Relaxed structures: SbAsTe3

In SbAsTe3, every As atom was replaced by P or Bi. Each began in the structure of SbAsTe3, and the atoms and the lattice relaxed within its symmetry.

SbAsTe3 (C2/m), relaxed in r2SCAN+D3(BJ) (VASP):
{"group": "C2/m", "cell": {"a": 14.706, "b": 4.149, "c": 10.315, "beta": 96.78}, "sites": [["As", "4i", 0.1204, 0.5, 0.445], ["Sb", "4i", 0.198, 0, 0.1413], ["Te", "4i", 0.0319, 0, 0.3018], ["Te", "4i", 0.1185, 0.5, 0.9538], ["Te", "4i", 0.2199, 0, 0.6515]]}

SbAsTe3 (C2/m), relaxed in rev-vdW-DF2 (VASP):
{"group": "C2/m", "cell": {"a": 14.516, "b": 4.192, "c": 10.257, "beta": 97.45}, "sites": [["As", "4i", 0.1174, 0.5, 0.4502], ["Sb", "4i", 0.1946, 0, 0.1401], ["Te", "4i", 0.0262, 0, 0.2999], ["Te", "4i", 0.1145, 0.5, 0.9482], ["Te", "4i", 0.2184, 0, 0.6491]]}

SbPTe3 (C2/m), relaxed in rev-vdW-DF2 (VASP):
{"group": "C2/m", "cell": {"a": 14.37, "b": 4.121, "c": 10.221, "beta": 97.95}, "sites": [["P", "4i", 0.1187, 0.5, 0.4462], ["Sb", "4i", 0.1945, 0, 0.1407], ["Te", "4i", 0.0281, 0, 0.3084], ["Te", "4i", 0.1127, 0.5, 0.9423], ["Te", "4i", 0.2219, 0, 0.6443]]}

SbBiTe3 (C2/m), relaxed in r2SCAN+D3(BJ) (VASP):
{"group": "C2/m", "cell": {"a": 15.258, "b": 4.312, "c": 10.427, "beta": 94.94}, "sites": [["Bi", "4i", 0.1171, 0.5, 0.4595], ["Sb", "4i", 0.1957, 0, 0.1379], ["Te", "4i", 0.0296, 0, 0.2889], ["Te", "4i", 0.1244, 0.5, 0.9632], ["Te", "4i", 0.2176, 0, 0.6654]]}

SbBiTe3 (C2/m), relaxed in rev-vdW-DF2 (VASP):
{"group": "C2/m", "cell": {"a": 15.061, "b": 4.348, "c": 10.407, "beta": 95.98}, "sites": [["Bi", "4i", 0.1146, 0.5, 0.458], ["Sb", "4i", 0.1937, 0, 0.1361], ["Te", "4i", 0.0243, 0, 0.2827], ["Te", "4i", 0.1202, 0.5, 0.9575], ["Te", "4i", 0.2156, 0, 0.6651]]}

SbPTe3 (C2/m), held on the lattice of SbAsTe3, relaxed in r2SCAN+D3(BJ) (VASP):
{"group": "C2/m", "cell": {"a": 14.706, "b": 4.15, "c": 10.315, "beta": 96.8}, "sites": [["P", "4i", 0.1205, 0.5, 0.4342], ["Sb", "4i", 0.1997, 0, 0.1417], ["Te", "4i", 0.035, 0, 0.3079], ["Te", "4i", 0.1181, 0.5, 0.9522], ["Te", "4i", 0.2253, 0, 0.6506]]}

SbPTe3 (C2/m), held on the lattice of SbAsTe3, relaxed in rev-vdW-DF2 (VASP):
{"group": "C2/m", "cell": {"a": 14.515, "b": 4.191, "c": 10.256, "beta": 97.45}, "sites": [["P", "4i", 0.1199, 0.5, 0.4445], ["Sb", "4i", 0.196, 0, 0.1411], ["Te", "4i", 0.0311, 0, 0.3104], ["Te", "4i", 0.1141, 0.5, 0.9467], ["Te", "4i", 0.2224, 0, 0.6461]]}
